Relaxed structures: I4/mmm MoSi2(110) on P63/mmc Ru(0001)

1 cell of MoSi2(110) on 3 of Ru(0001), with [1-1-1] along [1-100]; the film is strained by +3.6% and +3.4% in the plane and −1.1% along its normal. The learned potential PET-MAD placed the film on the substrate, for up to three pairs of terminations. DFT then relaxed up to 6 Å on each side of the interface, with the rest of the substrate held and the rest of the film rigid, and the same atoms of each slab alone.

The interface (6 Mo, 18 Ru and 12 Si atoms), relaxed in r2SCAN+rVV10:
36
Lattice="0 4.6751 0 -4.0487 -2.3375 0 0 0 38.4" pbc="T T F"
Ru -4.048 -0.78 7.3
Ru -2.698 1.557 7.3
Ru -1.349 3.895 7.3
Ru -2.699 -1.558 9.352
Ru -1.349 0.78 9.352
Ru 0 3.117 9.352
Ru -2.7 1.557 11.504
Ru -0.001 1.557 11.504
Ru -1.35 3.895 11.504
Ru -2.701 -1.554 13.628
Ru -1.352 0.779 13.628
Ru -0.001 3.115 13.659
Ru -2.703 1.549 15.746
Ru -1.344 3.896 15.745
Ru -4.042 -0.777 15.757
Ru -2.694 -1.536 17.796
Ru -1.376 0.764 17.795
Ru -0.011 3.113 18.158
Si -0.732 1.866 20.032
Si -3.291 2.001 20.027
Mo -2.016 -0.402 20.11
Mo -4.037 -1.57 22.267
Si -2.683 0.753 22.271
Si -1.342 3.115 22.27
Mo -2.011 -0.403 24.509
Si -0.651 1.914 24.509
Si -3.371 1.956 24.509
Mo -4.033 -1.572 26.743
Si -2.676 0.743 26.743
Si -1.348 3.128 26.744
Mo -2.007 -0.404 28.939
Si -0.647 1.914 28.983
Si -3.373 1.958 28.983
Mo -4.028 -1.57 31.091
Si -2.667 0.745 31.171
Si -1.344 3.128 31.171

The strained slab of I4/mmm MoSi2(110) alone (6 Mo and 12 Si atoms), relaxed in r2SCAN+rVV10:
18
Lattice="0 4.6751 0 -4.0487 -2.3375 0 0 0 25.6" pbc="T T F"
Si -0.63 1.86 7.215
Si -3.378 1.997 7.215
Mo -2.004 -0.409 7.307
Si -2.667 0.735 9.415
Si -1.341 3.121 9.415
Mo -4.029 -1.578 9.461
Mo -2.005 -0.409 11.676
Si -3.361 1.94 11.675
Si -0.647 1.916 11.676
Mo -4.028 -1.579 13.908
Si -2.67 0.736 13.909
Si -1.343 3.121 13.909
Mo -2.002 -0.411 16.105
Si -0.642 1.906 16.148
Si -3.368 1.951 16.148
Mo -4.023 -1.577 18.257
Si -2.662 0.738 18.336
Si -1.339 3.121 18.337
